Relaxed surfaces of TiGeO4 (Cmmm)

Miller indices refer to the conventional cell with roughly a = 6.5 Å, b = 6.5 Å, c = 2.9 Å. A slab's termination, or an adsorbate's site, needn't be the most stable one. Unless it was free, the lattice is the bulk crystal's, which may come from another functional.

A (100) slab (3 Ge, 12 O and 3 Ti atoms), relaxed in r2SCAN:
18
Lattice="2.8941 0 0 0 6.4195 0 0 0 23.6393" pbc="T T F"
O 1.447 0 7.428
Ti 0 0 8.523
O 0 2.046 8.451
O 0 4.374 8.451
Ge 1.447 3.21 8.732
O 1.447 0 9.953
O 1.447 3.21 10.531
Ge 1.447 0 11.82
O 0 1.269 11.82
Ti 0 3.21 11.82
O 0 5.151 11.82
O 1.447 3.21 13.109
O 1.447 0 13.686
Ge 1.447 3.21 14.908
Ti 0 0 15.116
O 0 2.046 15.188
O 0 4.374 15.188
O 1.447 0 16.212

A (100) slab with CO added as an adsorbate (1 C, 9 Ge, 37 O and 9 Ti atoms), relaxed in r2SCAN with the first 33 atoms held:
56
Lattice="2.8941 6.4195 0 -5.7882 6.4195 0 0 0 23.6393" pbc="T T F"
O -4.341 6.42 6.178
O -1.447 6.42 6.178
O 1.447 6.42 6.178
O 0 2.046 7.201
O -2.894 4.374 7.201
O 0 4.374 7.201
O -2.894 8.465 7.201
O 0 8.465 7.201
O -2.894 10.793 7.201
Ti 0 0 7.273
Ti -2.894 6.42 7.273
Ti 0 6.42 7.273
Ge -1.447 3.21 7.482
Ge 1.447 3.21 7.482
Ge -1.447 9.629 7.482
O -4.341 6.42 8.703
O -1.447 6.42 8.703
O 1.447 6.42 8.703
O -1.447 3.21 9.281
O 1.447 3.21 9.281
O -1.447 9.629 9.281
O 0 1.269 10.57
Ti -2.894 3.21 10.57
Ti 0 3.21 10.57
O -2.894 5.151 10.57
O 0 5.151 10.57
Ge -4.341 6.42 10.57
Ge -1.447 6.42 10.57
Ge 1.447 6.42 10.57
O -2.894 7.688 10.57
O 0 7.688 10.57
Ti -2.894 9.629 10.57
O -2.894 11.57 10.57
O -1.445 9.618 11.705
O -1.428 3.187 11.901
O 1.42 3.222 11.866
O -4.344 6.426 12.487
O -1.423 6.439 12.502
O 1.453 6.425 12.502
Ge -4.293 9.587 13.648
Ge -1.422 3.255 13.678
Ti -5.727 6.381 13.696
Ti -0.085 6.302 13.781
O 0.032 2.018 13.898
Ti -2.847 6.574 13.949
O -2.75 4.407 14.03
O 0.036 4.38 13.979
O -3.081 10.892 14.03
O -3.119 8.355 14.112
O 0.436 8.306 14.431
O -4.351 6.079 15.019
O -1.363 6.498 15.013
O 1.452 6.536 15.236
Ge -1.419 10.547 15.186
C 1.145 7.778 15.536
O -1.512 2.004 16.505

A (100) slab with CO added as an adsorbate (1 C, 9 Ge, 37 O and 9 Ti atoms), relaxed in r2SCAN with the first 33 atoms held:
56
Lattice="2.8941 6.4195 0 -5.7882 6.4195 0 0 0 23.6393" pbc="T T F"
O -4.341 6.42 6.178
O -1.447 6.42 6.178
O 1.447 6.42 6.178
O 0 2.046 7.201
O -2.894 4.374 7.201
O 0 4.374 7.201
O -2.894 8.465 7.201
O 0 8.465 7.201
O -2.894 10.793 7.201
Ti 0 0 7.273
Ti -2.894 6.42 7.273
Ti 0 6.42 7.273
Ge -1.447 3.21 7.482
Ge 1.447 3.21 7.482
Ge -1.447 9.629 7.482
O -4.341 6.42 8.703
O -1.447 6.42 8.703
O 1.447 6.42 8.703
O -1.447 3.21 9.281
O 1.447 3.21 9.281
O -1.447 9.629 9.281
O 0 1.269 10.57
Ti -2.894 3.21 10.57
Ti 0 3.21 10.57
O -2.894 5.151 10.57
O 0 5.151 10.57
Ge -4.341 6.42 10.57
Ge -1.447 6.42 10.57
Ge 1.447 6.42 10.57
O -2.894 7.688 10.57
O 0 7.688 10.57
Ti -2.894 9.629 10.57
O -2.894 11.57 10.57
O -4.334 9.63 11.846
O -1.454 9.631 11.846
O -1.447 3.211 11.88
O -4.341 6.419 12.438
O -1.448 6.422 12.438
O 1.448 6.417 12.438
Ge -4.334 9.631 13.636
Ge -1.454 9.63 13.636
Ge -1.447 3.21 13.722
Ti 0.004 0.008 13.861
O 0.027 2.042 13.911
O -2.919 4.379 13.914
O 0.029 4.382 13.919
Ti -2.896 6.414 13.862
Ti 0.001 6.42 13.853
O -2.892 8.464 13.933
O -0.028 8.459 13.915
O -2.896 10.797 13.934
O -4.341 6.421 14.967
O -1.446 6.379 14.966
O 1.448 6.465 14.965
C -1.446 3.191 16.059
O -1.445 3.169 17.179

A (100) slab (9 Ge, 36 O and 9 Ti atoms), relaxed in r2SCAN with the first 33 atoms held:
54
Lattice="2.8941 6.4195 0 -5.7882 6.4195 0 0 0 23.6393" pbc="T T F"
O -4.341 6.42 6.178
O -1.447 6.42 6.178
O 1.447 6.42 6.178
O 0 2.046 7.201
O -2.894 4.374 7.201
O 0 4.374 7.201
O -2.894 8.465 7.201
O 0 8.465 7.201
O -2.894 10.793 7.201
Ti 0 0 7.273
Ti -2.894 6.42 7.273
Ti 0 6.42 7.273
Ge -1.447 3.21 7.482
Ge 1.447 3.21 7.482
Ge -1.447 9.629 7.482
O -4.341 6.42 8.703
O -1.447 6.42 8.703
O 1.447 6.42 8.703
O -1.447 3.21 9.281
O 1.447 3.21 9.281
O -1.447 9.629 9.281
O 0 1.269 10.57
Ti -2.894 3.21 10.57
Ti 0 3.21 10.57
O -2.894 5.151 10.57
O 0 5.151 10.57
Ge -4.341 6.42 10.57
Ge -1.447 6.42 10.57
Ge 1.447 6.42 10.57
O -2.894 7.688 10.57
O 0 7.688 10.57
Ti -2.894 9.629 10.57
O -2.894 11.57 10.57
O -1.446 9.621 11.706
O -1.418 3.167 11.914
O 1.429 3.247 11.87
O -4.358 6.428 12.482
O -1.452 6.433 12.498
O 1.447 6.401 12.479
Ge -4.274 9.622 13.646
Ge -1.393 3.144 13.704
Ti -5.778 6.428 13.694
Ti -0.13 6.268 13.819
O 0.103 2.009 13.889
Ti -2.886 6.611 13.899
O 0.015 4.351 14.017
O -2.774 4.211 14.091
O -3.073 8.389 14.086
O -3.151 10.945 14.15
O 0.565 8.11 14.526
O -4.346 6.074 15
O -1.44 6.421 15.009
O 1.334 6.957 14.982
Ge -1.42 10.562 15.243

A (100) slab (9 Ge, 36 O and 9 Ti atoms), relaxed in HSE06+D4 with the first 33 atoms held:
54
Lattice="2.8941 6.4195 0 -5.7882 6.4195 0 0 0 23.6393" pbc="T T F"
O -4.341 6.42 6.178
O -1.447 6.42 6.178
O 1.447 6.42 6.178
O 0 2.046 7.201
O -2.894 4.374 7.201
O 0 4.374 7.201
O -2.894 8.465 7.201
O 0 8.465 7.201
O -2.894 10.793 7.201
Ti 0 0 7.273
Ti -2.894 6.42 7.273
Ti 0 6.42 7.273
Ge -1.447 3.21 7.482
Ge 1.447 3.21 7.482
Ge -1.447 9.629 7.482
O -4.341 6.42 8.703
O -1.447 6.42 8.703
O 1.447 6.42 8.703
O -1.447 3.21 9.281
O 1.447 3.21 9.281
O -1.447 9.629 9.281
O 0 1.269 10.57
Ti -2.894 3.21 10.57
Ti 0 3.21 10.57
O -2.894 5.151 10.57
O 0 5.151 10.57
Ge -4.341 6.42 10.57
Ge -1.447 6.42 10.57
Ge 1.447 6.42 10.57
O -2.894 7.688 10.57
O 0 7.688 10.57
Ti -2.894 9.629 10.57
O -2.894 11.57 10.57
O -1.447 3.21 11.833
O 1.447 3.21 11.833
O -1.447 9.629 11.833
O -4.341 6.42 12.424
O -1.447 6.42 12.424
O 1.447 6.42 12.424
Ge -1.447 3.21 13.627
Ge 1.447 3.21 13.627
Ge -1.447 9.629 13.627
Ti 0 0 13.835
Ti -2.894 6.42 13.835
Ti 0 6.42 13.835
O 0 2.049 13.899
O -2.894 4.37 13.899
O 0 4.37 13.899
O -2.894 8.469 13.899
O 0 8.469 13.899
O -2.894 10.79 13.899
O -4.341 6.42 14.914
O -1.447 6.42 14.914
O 1.447 6.42 14.914

A (100) slab with CO added as an adsorbate (1 C, 9 Ge, 37 O and 9 Ti atoms), relaxed in HSE06+D4 with the first 33 atoms held:
56
Lattice="2.8941 6.4195 0 -5.7882 6.4195 0 0 0 23.6393" pbc="T T F"
O -4.341 6.42 6.178
O -1.447 6.42 6.178
O 1.447 6.42 6.178
O 0 2.046 7.201
O -2.894 4.374 7.201
O 0 4.374 7.201
O -2.894 8.465 7.201
O 0 8.465 7.201
O -2.894 10.793 7.201
Ti 0 0 7.273
Ti -2.894 6.42 7.273
Ti 0 6.42 7.273
Ge -1.447 3.21 7.482
Ge 1.447 3.21 7.482
Ge -1.447 9.629 7.482
O -4.341 6.42 8.703
O -1.447 6.42 8.703
O 1.447 6.42 8.703
O -1.447 3.21 9.281
O 1.447 3.21 9.281
O -1.447 9.629 9.281
O 0 1.269 10.57
Ti -2.894 3.21 10.57
Ti 0 3.21 10.57
O -2.894 5.151 10.57
O 0 5.151 10.57
Ge -4.341 6.42 10.57
Ge -1.447 6.42 10.57
Ge 1.447 6.42 10.57
O -2.894 7.688 10.57
O 0 7.688 10.57
Ti -2.894 9.629 10.57
O -2.894 11.57 10.57
O -1.445 9.618 11.682
O 1.418 3.221 11.842
O -1.427 3.184 11.875
O -4.347 6.427 12.476
O -1.426 6.438 12.49
O 1.451 6.425 12.494
Ge -1.414 3.251 13.646
Ge -4.296 9.586 13.62
Ti -5.728 6.371 13.667
Ti -0.087 6.287 13.751
O 0.033 2.021 13.867
O 0.034 4.379 13.939
Ti -2.845 6.584 13.913
O -2.733 4.401 14.002
O -3.093 10.894 13.993
O -3.128 8.351 14.075
O 0.447 8.304 14.4
O -4.346 6.068 14.968
O -1.361 6.506 14.964
Ge -1.403 10.527 15.145
O 1.447 6.536 15.186
C 1.141 7.776 15.489
O -1.516 1.985 16.464

A (100) slab with H added as an adsorbate (6 Ge, 1 H, 24 O and 6 Ti atoms, net moment 0.3 μB), relaxed in r2SCAN with the first 22 atoms held:
37
Lattice="5.7882 0 0 0 6.4195 0 0 0 23.6393" pbc="T T F"
O 1.447 0 6.178
O 4.341 0 6.178
O 0 2.046 7.201
O 2.894 2.046 7.201
O 0 4.374 7.201
O 2.894 4.374 7.201
Ti 0 0 7.273
Ti 2.894 0 7.273
Ge 1.447 3.21 7.482
Ge 4.341 3.21 7.482
O 1.447 0 8.703
O 4.341 0 8.703
O 1.447 3.21 9.281
O 4.341 3.21 9.281
Ge 1.447 0 10.57
Ge 4.341 0 10.57
O 0 1.269 10.57
O 2.894 1.269 10.57
Ti 0 3.21 10.57
Ti 2.894 3.21 10.57
O 0 5.151 10.57
O 2.894 5.151 10.57
O 1.447 3.207 11.899
O 4.341 3.205 11.912
O 1.447 0.005 12.527
O 4.341 0.01 12.49
Ge 1.447 3.225 13.661
Ge 4.341 3.222 13.683
Ti 2.948 0.012 13.834
Ti 5.733 0.012 13.838
O 0.008 2.045 14.016
O 2.886 2.044 14.015
O 0.005 4.401 13.988
O 2.889 4.401 13.988
O 4.341 0.006 15.026
O 1.447 0.001 15.149
H 1.449 0.459 15.99

A (100) slab (6 Ge, 24 O and 6 Ti atoms), relaxed in HSE06+D4 with the first 22 atoms held:
36
Lattice="5.7882 0 0 0 6.4195 0 0 0 23.6393" pbc="T T F"
O 1.447 0 6.178
O 4.341 0 6.178
O 0 2.046 7.201
O 2.894 2.046 7.201
O 0 4.374 7.201
O 2.894 4.374 7.201
Ti 0 0 7.273
Ti 2.894 0 7.273
Ge 1.447 3.21 7.482
Ge 4.341 3.21 7.482
O 1.447 0 8.703
O 4.341 0 8.703
O 1.447 3.21 9.281
O 4.341 3.21 9.281
Ge 1.447 0 10.57
Ge 4.341 0 10.57
O 0 1.269 10.57
O 2.894 1.269 10.57
Ti 0 3.21 10.57
Ti 2.894 3.21 10.57
O 0 5.151 10.57
O 2.894 5.151 10.57
O 1.447 3.21 11.833
O 4.341 3.21 11.833
O 1.447 0 12.424
O 4.341 0 12.424
Ge 1.447 3.21 13.627
Ge 4.341 3.21 13.627
Ti 0 0 13.835
Ti 2.894 0 13.835
O 0 2.049 13.899
O 2.894 2.049 13.899
O 0 4.37 13.899
O 2.894 4.37 13.899
O 1.447 0 14.913
O 4.341 0 14.913

A (100) slab with H added as an adsorbate (6 Ge, 1 H, 24 O and 6 Ti atoms, net moment 1 μB), relaxed in HSE06+D4 with the first 22 atoms held:
37
Lattice="5.7882 0 0 0 6.4195 0 0 0 23.6393" pbc="T T F"
O 1.447 0 6.178
O 4.341 0 6.178
O 0 2.046 7.201
O 2.894 2.046 7.201
O 0 4.374 7.201
O 2.894 4.374 7.201
Ti 0 0 7.273
Ti 2.894 0 7.273
Ge 1.447 3.21 7.482
Ge 4.341 3.21 7.482
O 1.447 0 8.703
O 4.341 0 8.703
O 1.447 3.21 9.281
O 4.341 3.21 9.281
Ge 1.447 0 10.57
Ge 4.341 0 10.57
O 0 1.269 10.57
O 2.894 1.269 10.57
Ti 0 3.21 10.57
Ti 2.894 3.21 10.57
O 0 5.151 10.57
O 2.894 5.151 10.57
O 1.447 3.207 11.913
O 4.341 3.206 11.928
O 4.342 0.012 12.526
O 1.447 6.418 12.575
Ge 1.447 3.225 13.644
Ge 4.341 3.218 13.664
Ti 2.949 0.004 13.831
Ti 5.733 0.005 13.833
O 0.009 2.044 14.028
O 2.886 2.044 14.028
O 0.004 4.401 14
O 2.891 4.402 13.999
O 4.342 0.015 14.993
O 1.447 6.412 15.138
H 1.448 0.495 15.95

A (100) slab (3 Ge, 12 O and 3 Ti atoms), relaxed in RPBE:
18
Lattice="2.9313 0 0 0 6.5686 0 0 0 23.8176" pbc="T T F"
O 1.466 0 7.444
O 0 2.094 8.462
O 0 4.475 8.462
Ti 0 0 8.551
Ge 1.466 3.284 8.76
O 1.466 0 9.995
O 1.466 3.284 10.603
Ge 1.466 0 11.909
O 0 1.303 11.909
Ti 0 3.284 11.909
O 0 5.265 11.909
O 1.466 3.284 13.215
O 1.466 0 13.823
Ge 1.466 3.284 15.057
Ti 0 0 15.267
O 0 2.094 15.356
O 0 4.475 15.356
O 1.466 0 16.374

A (100) slab with H added as an adsorbate (6 Ge, 1 H, 24 O and 6 Ti atoms), relaxed in RPBE with the first 22 atoms held:
37
Lattice="5.8627 0 0 0 6.5686 0 0 0 23.8176" pbc="T T F"
O 1.466 0 6.194
O 4.397 0 6.194
O 0 2.094 7.212
O 2.931 2.094 7.212
O 0 4.475 7.212
O 2.931 4.475 7.212
Ti 0 0 7.301
Ti 2.931 0 7.301
Ge 1.466 3.284 7.51
Ge 4.397 3.284 7.51
O 1.466 0 8.745
O 4.397 0 8.745
O 1.466 3.284 9.353
O 4.397 3.284 9.353
Ge 1.466 0 10.659
Ge 4.397 0 10.659
O 0 1.303 10.659
O 2.931 1.303 10.659
Ti 0 3.284 10.659
Ti 2.931 3.284 10.659
O 0 5.265 10.659
O 2.931 5.265 10.659
O 1.462 3.283 12.005
O 4.394 3.28 12.019
O 1.492 0.001 12.682
O 4.389 0.013 12.667
Ge 1.453 3.297 13.815
Ge 4.384 3.291 13.839
Ti 2.922 0.002 13.917
Ti 5.741 0.006 14.11
O 2.904 2.081 14.183
O 5.861 2.085 14.191
O 2.91 4.511 14.153
O 5.857 4.509 14.161
O 4.368 0.019 15.215
O 1.458 6.558 15.35
H 1.521 0.591 16.106
